Relaxed point defects in PtZn2Ta4 (P6/mmm)

Each is one defect in a periodic cell, named by the atoms that it adds and removes. Nearby atoms may have rearranged, and its site needn't be the most stable one. Unless it was free, the lattice is the bulk crystal's, which may come from another functional.

One Ta vacancy (Pt9Ta35Zn18), relaxed in r2SCAN:
62
Lattice="8.7592 0 -5.1126 -4.3796 7.5857 -5.1126 4.3796 7.5857 5.1126" pbc="T T T"
Ta 5.882 4.983 -7.653
Ta 1.374 7.586 -7.653
Ta 5.882 10.189 -7.653
Ta 4.38 7.586 -7.2
Zn 4.382 5.122 -5.18
Zn 2.245 6.356 -5.18
Zn 6.512 6.352 -5.18
Zn 2.245 8.815 -5.18
Zn 6.512 8.82 -5.18
Zn 4.382 10.049 -5.18
Pt 6.568 3.795 -5.106
Pt 0.003 7.586 -5.106
Pt 6.568 11.376 -5.106
Zn 6.615 1.242 -5.025
Zn 8.756 2.477 -5.025
Pt 2.194 3.8 -5.049
Zn -2.232 6.35 -5.025
Pt 8.751 7.586 -5.049
Zn -2.232 8.822 -5.025
Pt 2.194 11.372 -5.049
Zn 8.756 12.694 -5.025
Zn 6.615 13.93 -5.025
Ta 4.38 7.586 -3.899
Ta 4.389 2.526 -3.792
Ta 8.757 5.047 -3.792
Ta -0.007 5.064 -3.792
Ta -0.007 10.107 -3.792
Ta 8.757 10.124 -3.792
Ta 4.389 12.646 -3.792
Ta 2.937 5.087 -2.585
Ta 5.818 5.094 -2.581
Ta 1.502 7.586 -2.581
Ta 7.265 7.586 -2.585
Ta 2.937 10.084 -2.585
Ta 5.818 10.078 -2.581
Ta 1.441 2.496 -2.491
Ta 7.255 2.606 -2.516
Ta -1.371 7.586 -2.516
Ta 10.256 7.586 -2.491
Ta 7.255 12.566 -2.516
Ta 1.441 12.675 -2.491
Ta 4.38 7.586 -1.378
Ta 4.386 2.532 -1.31
Ta 0 5.065 -1.31
Ta 8.753 5.053 -1.31
Ta 0 10.107 -1.31
Ta 8.753 10.118 -1.31
Ta 4.386 12.639 -1.31
Pt 2.188 3.79 -0.035
Zn 4.381 5.097 0.011
Zn 2.224 6.343 0.011
Zn 6.534 6.34 0.011
Pt 8.762 7.586 -0.035
Zn 2.224 8.828 0.011
Zn 6.534 8.831 0.011
Zn 4.381 10.074 0.011
Pt 2.188 11.381 -0.035
Ta 4.38 7.586 1.435
Ta 2.935 5.083 2.593
Ta 7.269 7.586 2.593
Ta 2.935 10.088 2.593
Ta 4.38 7.586 3.921
